Relaxed structures from a DFT study of MgCp2 adsorbed on AlN(0001), with NH2 on three in four of the top Al atoms and NH3 on the rest

They can include metastable forms and reference structures, such as a clean host or a free molecule. Learned potentials proposed many of the starting structures, and made any amorphous part.

A slab (Al48C10H46MgN60), relaxed in r2SCAN+rVV10 with the first 57 atoms held:
165
Lattice="10.7517 0 0 -5.3759 9.3113 0 0 0 33" pbc="T T F"
H 1.787 0.009 5
H -0.886 1.552 5
H 1.786 3.095 5
H 7.163 3.113 5
H 4.49 4.656 5
H 1.787 6.216 5
H 7.163 6.199 5
H -0.885 7.759 5
H 1.787 9.303 5
N 7.169 0.002 6.022
N 4.48 1.552 6.023
N 9.854 1.552 6.022
N 1.793 3.106 6.022
N 7.169 3.103 6.022
N -0.896 4.656 6.023
N 4.478 4.656 6.022
N -3.583 6.209 6.023
N 1.793 6.206 6.022
N -0.897 7.76 6.023
N 4.48 7.759 6.023
N -3.583 9.31 6.023
Al 3.621 0.063 6.587
Al 0.896 1.552 6.617
Al 6.199 1.552 6.587
Al 3.62 3.041 6.587
Al -1.755 3.167 6.587
Al 0.823 4.656 6.587
Al 6.272 4.656 6.617
Al -1.755 6.144 6.587
Al 3.62 6.271 6.587
Al 0.896 7.76 6.617
Al 6.199 7.759 6.587
Al 3.621 9.248 6.587
N 3.584 0 8.482
N 8.96 0 8.482
N 0.896 1.552 8.482
N 6.272 1.552 8.482
N -1.792 3.104 8.482
N 3.584 3.104 8.482
N 0.896 4.656 8.482
N 6.272 4.656 8.482
N -1.792 6.207 8.482
N 3.584 6.207 8.482
N -4.48 7.759 8.482
N 0.896 7.759 8.482
Al 1.792 0 9.07
Al 7.168 0 9.07
Al -0.896 1.552 9.07
Al 4.48 1.552 9.07
Al 1.792 3.104 9.07
Al 7.168 3.104 9.07
Al -0.896 4.656 9.07
Al 4.48 4.656 9.07
Al -3.584 6.207 9.07
Al 1.792 6.207 9.07
Al -0.896 7.759 9.07
Al 4.48 7.759 9.07
N 1.79 0.005 10.948
N -0.89 1.552 10.947
N 7.165 3.109 10.947
N 7.164 6.203 10.948
N -0.891 7.757 10.947
N 1.789 9.305 10.947
N 4.478 1.553 10.957
N 1.789 3.102 10.954
N -0.894 4.656 10.957
N 4.482 4.654 10.954
N 1.792 6.209 10.954
N 4.48 7.757 10.957
Al 8.957 0.004 11.556
Al 0.898 1.552 11.584
Al 6.277 1.552 11.554
Al 3.579 3.108 11.571
Al 8.957 3.099 11.556
Al 0.9 4.657 11.572
Al 6.269 4.656 11.584
Al -1.797 6.211 11.559
Al 3.583 6.201 11.571
Al -4.473 7.761 11.559
Al 0.896 7.757 11.582
Al -1.794 9.303 11.558
N 8.957 0.006 13.432
N 6.279 1.55 13.428
N 8.955 3.098 13.431
N -1.803 6.21 13.438
N -4.471 7.766 13.437
N -1.79 9.298 13.436
N 0.899 1.553 13.464
N 3.576 3.101 13.46
N 0.895 4.662 13.461
N 6.267 4.657 13.464
N 3.59 6.203 13.46
N 0.896 7.755 13.461
Al 4.487 1.542 13.968
Al -0.91 4.653 13.977
Al 4.485 7.77 13.975
Al 1.798 0.006 14.074
Al 7.168 0.002 14.069
Al 9.853 1.551 14.07
Al 1.781 3.105 14.094
Al 7.168 3.101 14.067
Al 4.482 4.645 14.096
Al 1.799 6.215 14.088
Al 7.158 6.209 14.074
Al -0.893 7.748 14.071
N 7.101 0.002 15.929
N 1.882 0.076 15.935
N 4.516 1.454 15.899
N 9.873 1.504 15.932
N 1.65 3.145 15.941
N 7.195 3.147 15.929
N 4.51 4.515 15.943
N -1.005 4.662 15.915
N 7.054 6.241 15.934
N 1.898 6.307 15.936
N -0.87 7.639 15.934
N 4.546 7.845 15.908
H 5.361 0.921 16.182
H 3.651 0.977 16.21
H -0.075 2.056 16.235
H 6.31 3.566 16.221
H -1.892 4.2 16.193
H -0.984 5.648 16.229
H 5.388 7.336 16.228
H 1.811 8.34 16.226
H 4.587 8.844 16.186
H 1.108 0.589 16.343
H 4.569 2.395 16.294
H -0.218 4.137 16.3
H 7.01 5.31 16.334
H 3.703 7.427 16.302
H -0.049 8.086 16.331
H 7.881 0.458 16.388
H 9.086 1.976 16.364
H 7.186 2.236 16.372
H 1.777 4.036 16.399
H 3.687 4.163 16.411
H 2.606 5.741 16.384
H -2.891 6.654 16.388
H -1.641 8.132 16.37
H -3.553 8.48 16.386
H 2.03 2.417 16.531
H 4.954 5.206 16.533
H 1.067 6.325 16.512
H 9.336 0.351 18.301
H 2.535 7.367 18.266
H 4.446 0.093 18.352
H 5.821 2.424 18.359
C 2.869 7.899 19.147
C 4.801 0.626 19.221
C 5.521 1.85 19.224
C 3.607 9.112 19.164
Mg 6.905 0.212 20.114
C 9.2 0.158 20.519
C 2.632 7.51 20.49
C 4.619 0.222 20.567
C 5.782 2.199 20.574
H 2.103 6.624 20.81
H 9.744 1.025 20.866
H 6.303 3.084 20.909
H -1.278 8.646 20.896
C 3.222 8.481 21.338
C 5.226 1.193 21.403
H 3.222 8.464 22.418
H 5.249 1.175 22.483

A slab (Al48C10H46MgN60), relaxed in r2SCAN+rVV10 with the first 57 atoms held:
165
Lattice="10.7517 0 0 -5.3759 9.3113 0 0 0 33" pbc="T T F"
H 1.787 0.009 5
H -0.886 1.552 5
H 1.786 3.095 5
H 7.163 3.113 5
H 4.49 4.656 5
H 1.787 6.216 5
H 7.163 6.199 5
H -0.885 7.759 5
H 1.787 9.303 5
N 7.169 0.002 6.022
N 4.48 1.552 6.023
N 9.854 1.552 6.022
N 1.793 3.106 6.022
N 7.169 3.103 6.022
N -0.896 4.656 6.023
N 4.478 4.656 6.022
N -3.583 6.209 6.023
N 1.793 6.206 6.022
N -0.897 7.76 6.023
N 4.48 7.759 6.023
N -3.583 9.31 6.023
Al 3.621 0.063 6.587
Al 0.896 1.552 6.617
Al 6.199 1.552 6.587
Al 3.62 3.041 6.587
Al -1.755 3.167 6.587
Al 0.823 4.656 6.587
Al 6.272 4.656 6.617
Al -1.755 6.144 6.587
Al 3.62 6.271 6.587
Al 0.896 7.76 6.617
Al 6.199 7.759 6.587
Al 3.621 9.248 6.587
N 3.584 0 8.482
N 8.96 0 8.482
N 0.896 1.552 8.482
N 6.272 1.552 8.482
N -1.792 3.104 8.482
N 3.584 3.104 8.482
N 0.896 4.656 8.482
N 6.272 4.656 8.482
N -1.792 6.207 8.482
N 3.584 6.207 8.482
N -4.48 7.759 8.482
N 0.896 7.759 8.482
Al 1.792 0 9.07
Al 7.168 0 9.07
Al -0.896 1.552 9.07
Al 4.48 1.552 9.07
Al 1.792 3.104 9.07
Al 7.168 3.104 9.07
Al -0.896 4.656 9.07
Al 4.48 4.656 9.07
Al -3.584 6.207 9.07
Al 1.792 6.207 9.07
Al -0.896 7.759 9.07
Al 4.48 7.759 9.07
N 1.791 0.005 10.948
N -0.89 1.552 10.947
N 7.165 3.109 10.948
N 7.164 6.204 10.949
N -0.891 7.757 10.949
N 1.789 9.306 10.948
N 4.479 1.552 10.956
N 1.79 3.103 10.953
N -0.895 4.657 10.957
N 4.483 4.655 10.953
N 1.793 6.211 10.953
N 4.48 7.758 10.957
Al 8.957 0.005 11.557
Al 0.897 1.552 11.581
Al 6.277 1.552 11.557
Al 3.581 3.107 11.567
Al 8.958 3.099 11.557
Al 0.901 4.659 11.568
Al 6.27 4.657 11.584
Al -1.797 6.212 11.56
Al 3.584 6.202 11.57
Al -4.473 7.761 11.559
Al 0.896 7.758 11.583
Al -1.793 9.304 11.56
N 8.957 0.007 13.434
N 6.278 1.552 13.434
N 8.957 3.098 13.435
N -1.802 6.21 13.441
N -4.471 7.766 13.439
N -1.79 9.3 13.44
N 0.899 1.552 13.46
N 3.58 3.1 13.452
N 0.896 4.667 13.454
N 6.269 4.657 13.464
N 3.591 6.203 13.458
N 0.896 7.757 13.463
Al 4.485 1.544 13.976
Al -0.905 4.653 13.977
Al 4.484 7.77 13.974
Al 1.798 0.008 14.073
Al 7.168 0.003 14.072
Al -0.895 1.551 14.074
Al 1.783 3.109 14.079
Al 7.17 3.102 14.072
Al 4.482 4.643 14.091
Al 1.8 6.217 14.089
Al 7.157 6.209 14.073
Al -0.893 7.749 14.074
N 7.106 0.006 15.934
N 1.874 0.062 15.938
N 4.513 1.459 15.915
N 9.881 1.497 15.938
N 1.658 3.136 15.91
N 7.197 3.152 15.935
N 4.511 4.509 15.937
N -0.994 4.662 15.916
N 7.058 6.242 15.938
N 1.902 6.318 15.937
N -0.877 7.645 15.939
N 4.529 7.837 15.913
H 5.36 0.929 16.195
H 3.651 0.981 16.227
H -0.068 2.058 16.232
H 6.308 3.564 16.224
H -1.88 4.197 16.195
H -0.975 5.648 16.23
H 5.37 7.325 16.228
H 1.816 8.345 16.232
H 4.566 8.835 16.196
H 1.093 0.57 16.339
H 4.562 2.405 16.298
H -0.204 4.141 16.301
H 7.022 5.305 16.327
H 3.675 7.408 16.279
H -0.051 8.085 16.333
H 7.899 0.458 16.375
H 9.095 1.963 16.377
H 7.189 2.239 16.375
H 1.756 3.996 16.428
H 3.68 4.174 16.406
H 2.568 5.707 16.388
H -2.871 6.646 16.374
H -1.642 8.157 16.367
H -3.575 8.454 16.362
H 1.996 2.386 16.496
H 4.955 5.208 16.517
H 1.063 6.344 16.502
H 4.193 3.142 19.007
C 3.125 3.304 19.043
C 2.474 4.565 19.048
H 2.957 5.532 19.026
H 2.302 1.229 19.058
C 2.128 2.296 19.079
H -0.098 2.433 19.107
C 0.86 2.932 19.106
C 1.073 4.334 19.087
H 0.305 5.095 19.094
Mg 1.979 3.493 21.061
H 3.092 1.466 23.024
C 2.592 2.424 23.025
C 3.224 3.693 23.005
H 4.289 3.872 22.988
C 2.212 4.686 23.033
H 2.371 5.755 23.042
H 0.435 1.861 23.1
C 1.191 2.632 23.065
C 0.955 4.03 23.07
H -0.011 4.511 23.111

A slab (Al48C10H46MgN60), relaxed in r2SCAN+rVV10 with the first 57 atoms held:
165
Lattice="10.7517 0 0 -5.3759 9.3113 0 0 0 33" pbc="T T F"
H 1.787 0.009 5
H -0.886 1.552 5
H 1.786 3.095 5
H 7.163 3.113 5
H 4.49 4.656 5
H 1.787 6.216 5
H 7.163 6.199 5
H -0.885 7.759 5
H 1.787 9.303 5
N 7.169 0.002 6.022
N 4.48 1.552 6.023
N 9.854 1.552 6.022
N 1.793 3.106 6.022
N 7.169 3.103 6.022
N -0.896 4.656 6.023
N 4.478 4.656 6.022
N -3.583 6.209 6.023
N 1.793 6.206 6.022
N -0.897 7.76 6.023
N 4.48 7.759 6.023
N -3.583 9.31 6.023
Al 3.621 0.063 6.587
Al 0.896 1.552 6.617
Al 6.199 1.552 6.587
Al 3.62 3.041 6.587
Al -1.755 3.167 6.587
Al 0.823 4.656 6.587
Al 6.272 4.656 6.617
Al -1.755 6.144 6.587
Al 3.62 6.271 6.587
Al 0.896 7.76 6.617
Al 6.199 7.759 6.587
Al 3.621 9.248 6.587
N 3.584 0 8.482
N 8.96 0 8.482
N 0.896 1.552 8.482
N 6.272 1.552 8.482
N -1.792 3.104 8.482
N 3.584 3.104 8.482
N 0.896 4.656 8.482
N 6.272 4.656 8.482
N -1.792 6.207 8.482
N 3.584 6.207 8.482
N -4.48 7.759 8.482
N 0.896 7.759 8.482
Al 1.792 0 9.07
Al 7.168 0 9.07
Al -0.896 1.552 9.07
Al 4.48 1.552 9.07
Al 1.792 3.104 9.07
Al 7.168 3.104 9.07
Al -0.896 4.656 9.07
Al 4.48 4.656 9.07
Al -3.584 6.207 9.07
Al 1.792 6.207 9.07
Al -0.896 7.759 9.07
Al 4.48 7.759 9.07
N 1.791 0.006 10.948
N -0.889 1.552 10.947
N 7.165 3.11 10.947
N 7.164 6.204 10.948
N -0.89 7.758 10.948
N 1.789 9.306 10.947
N 4.478 1.554 10.957
N 1.789 3.103 10.954
N -0.894 4.657 10.957
N 4.482 4.655 10.954
N 1.793 6.21 10.955
N 4.48 7.758 10.957
Al 8.958 0.005 11.556
Al 0.898 1.553 11.583
Al 6.278 1.552 11.553
Al 3.579 3.109 11.571
Al 8.958 3.1 11.555
Al 0.901 4.658 11.572
Al 6.27 4.658 11.583
Al -1.797 6.212 11.56
Al 3.584 6.203 11.572
Al -4.473 7.762 11.56
Al 0.896 7.758 11.583
Al -1.793 9.304 11.558
N 8.958 0.007 13.431
N 6.279 1.552 13.427
N 8.956 3.1 13.43
N -1.802 6.212 13.439
N -4.47 7.768 13.438
N -1.79 9.3 13.437
N 0.9 1.555 13.464
N 3.577 3.103 13.459
N 0.896 4.664 13.462
N 6.268 4.659 13.463
N 3.591 6.205 13.461
N 0.897 7.757 13.463
Al 4.488 1.544 13.968
Al -0.908 4.655 13.977
Al 4.486 7.771 13.976
Al 1.799 0.008 14.074
Al 7.169 0.005 14.068
Al -0.897 1.553 14.068
Al 1.782 3.106 14.094
Al 7.17 3.103 14.064
Al 4.483 4.646 14.096
Al 1.8 6.218 14.091
Al 7.158 6.21 14.074
Al -0.892 7.75 14.074
N 7.101 0.007 15.928
N 1.882 0.079 15.936
N 4.515 1.455 15.899
N 9.875 1.509 15.929
N 1.652 3.149 15.941
N 7.197 3.152 15.925
N 4.513 4.517 15.943
N -1.004 4.665 15.915
N 7.055 6.243 15.934
N 1.9 6.311 15.94
N -0.869 7.642 15.937
N 4.545 7.849 15.911
H 5.36 0.922 16.183
H 3.649 0.976 16.206
H -0.074 2.062 16.231
H 6.309 3.57 16.21
H -1.891 4.204 16.193
H -0.982 5.652 16.228
H 5.388 7.34 16.23
H 1.811 8.344 16.223
H 4.587 8.847 16.189
H 1.107 0.592 16.341
H 4.566 2.395 16.295
H -0.217 4.14 16.3
H 7.013 5.313 16.335
H 3.702 7.431 16.306
H -0.048 8.088 16.334
H 7.882 0.462 16.387
H 9.087 1.981 16.359
H 7.186 2.241 16.37
H 1.779 4.042 16.396
H 3.69 4.167 16.413
H 2.607 5.75 16.393
H -2.89 6.657 16.387
H -1.64 8.133 16.376
H -3.553 8.483 16.387
H 2.033 2.423 16.533
H 4.958 5.208 16.531
H 1.069 6.332 16.516
H 9.371 0.461 18.28
H 5.863 2.609 18.269
H 2.487 7.532 18.309
H 4.402 0.336 18.465
C 5.583 2.098 19.179
C 2.841 8.076 19.175
C 3.624 9.26 19.158
C 4.818 0.906 19.283
Mg 6.945 0.464 20.109
C 9.237 0.332 20.503
C 5.918 2.519 20.491
C 2.597 7.729 20.528
C 4.683 0.594 20.66
H 6.486 3.402 20.746
H 9.815 1.186 20.826
H 2.036 6.872 20.873
H -1.231 9.062 21.067
C 3.227 8.698 21.349
C 5.363 1.59 21.405
H 3.23 8.71 22.429
H 5.434 1.637 22.482

A slab (Al48C10H46MgN60), relaxed in r2SCAN+rVV10 with the first 57 atoms held:
165
Lattice="10.7517 0 0 -5.3759 9.3113 0 0 0 33" pbc="T T F"
H 1.787 0.009 5
H -0.886 1.552 5
H 1.786 3.095 5
H 7.163 3.113 5
H 4.49 4.656 5
H 1.787 6.216 5
H 7.163 6.199 5
H -0.885 7.759 5
H 1.787 9.303 5
N 7.169 0.002 6.022
N 4.48 1.552 6.023
N 9.854 1.552 6.022
N 1.793 3.106 6.022
N 7.169 3.103 6.022
N -0.896 4.656 6.023
N 4.478 4.656 6.022
N -3.583 6.209 6.023
N 1.793 6.206 6.022
N -0.897 7.76 6.023
N 4.48 7.759 6.023
N -3.583 9.31 6.023
Al 3.621 0.063 6.587
Al 0.896 1.552 6.617
Al 6.199 1.552 6.587
Al 3.62 3.041 6.587
Al -1.755 3.167 6.587
Al 0.823 4.656 6.587
Al 6.272 4.656 6.617
Al -1.755 6.144 6.587
Al 3.62 6.271 6.587
Al 0.896 7.76 6.617
Al 6.199 7.759 6.587
Al 3.621 9.248 6.587
N 3.584 0 8.482
N 8.96 0 8.482
N 0.896 1.552 8.482
N 6.272 1.552 8.482
N -1.792 3.104 8.482
N 3.584 3.104 8.482
N 0.896 4.656 8.482
N 6.272 4.656 8.482
N -1.792 6.207 8.482
N 3.584 6.207 8.482
N -4.48 7.759 8.482
N 0.896 7.759 8.482
Al 1.792 0 9.07
Al 7.168 0 9.07
Al -0.896 1.552 9.07
Al 4.48 1.552 9.07
Al 1.792 3.104 9.07
Al 7.168 3.104 9.07
Al -0.896 4.656 9.07
Al 4.48 4.656 9.07
Al -3.584 6.207 9.07
Al 1.792 6.207 9.07
Al -0.896 7.759 9.07
Al 4.48 7.759 9.07
N 1.791 0.006 10.945
N 7.163 6.203 10.945
N -0.888 7.757 10.946
N -0.892 1.548 10.952
N 4.481 1.553 10.957
N 1.787 3.102 10.951
N 7.169 3.107 10.952
N -0.894 4.654 10.957
N 4.484 4.651 10.95
N 1.795 6.212 10.951
N 4.478 7.759 10.959
N 1.789 9.309 10.952
Al 8.954 0.003 11.569
Al 0.895 1.552 11.581
Al 6.278 1.554 11.568
Al 3.577 3.106 11.566
Al 8.961 3.096 11.567
Al 0.903 4.661 11.566
Al 6.271 4.654 11.581
Al -1.797 6.211 11.552
Al 3.586 6.198 11.567
Al -4.473 7.762 11.553
Al 0.899 7.759 11.583
Al -1.792 9.304 11.553
N 0.903 4.674 13.45
N -1.802 6.211 13.426
N -4.469 7.768 13.428
N -1.788 9.298 13.428
N 0.896 1.551 13.459
N 6.275 1.561 13.452
N -1.782 3.095 13.451
N 3.566 3.098 13.451
N 6.27 4.656 13.458
N 3.6 6.192 13.452
N 0.9 7.758 13.462
N 3.574 9.307 13.456
Al 4.475 1.544 13.971
Al -0.898 4.664 13.969
Al 4.491 7.756 13.973
Al 1.803 0.004 14.065
Al 7.157 0.004 14.096
Al 9.86 1.538 14.091
Al 1.769 3.107 14.077
Al 7.176 3.114 14.082
Al 4.487 4.63 14.088
Al 1.813 6.223 14.085
Al 7.162 6.213 14.059
Al -0.895 7.749 14.061
N 1.881 0.1 15.926
N 7.011 0.056 15.94
N 9.891 1.386 15.936
N 4.422 1.474 15.903
N 1.579 3.175 15.92
N 7.313 3.214 15.922
N 4.55 4.444 15.929
N -0.927 4.75 15.9
N 7.051 6.217 15.921
N 1.957 6.358 15.923
N -0.85 7.644 15.924
N 4.594 7.747 15.905
H 1.035 0.572 16.244
H 5.209 0.895 16.221
H 3.519 1.032 16.178
H -1.817 4.354 16.226
H 7.098 5.238 16.204
H -0.86 5.753 16.171
H 5.423 7.178 16.178
H -0.023 8.157 16.229
H 4.715 8.718 16.219
H 4.517 2.427 16.267
H 1.836 4.058 16.339
H -0.141 4.198 16.26
H 3.722 7.363 16.279
H 7.168 0.918 16.44
H 9.065 1.073 16.424
H 8.005 2.627 16.365
H 3.71 4.219 16.441
H 2.621 5.776 16.415
H -2.914 6.646 16.396
H -1.615 8.121 16.388
H -3.519 8.519 16.406
H -0.36 2.076 16.481
H 1.917 2.421 16.503
H 6.476 3.258 16.489
H 5.111 5.073 16.489
H 1.152 6.498 16.517
H 1.97 8.58 16.48
H 1.006 4.293 18.32
H -0.228 6.699 18.281
H 7.104 4.773 18.371
H 8.369 2.402 18.582
C 0.767 4.905 19.179
C 0.119 6.168 19.159
C 7.399 4.286 19.29
C 8.065 3.038 19.401
Mg -1.271 4.674 20.253
C 1.04 4.571 20.53
C -0.008 6.612 20.5
C 7.185 4.784 20.6
C 8.262 2.765 20.779
H -0.448 7.546 20.819
H 1.537 3.675 20.874
H 6.686 5.708 20.852
H 8.735 1.884 21.188
C 0.559 5.625 21.347
C 7.718 3.845 21.52
H 0.629 5.676 22.424
H 7.697 3.928 22.597
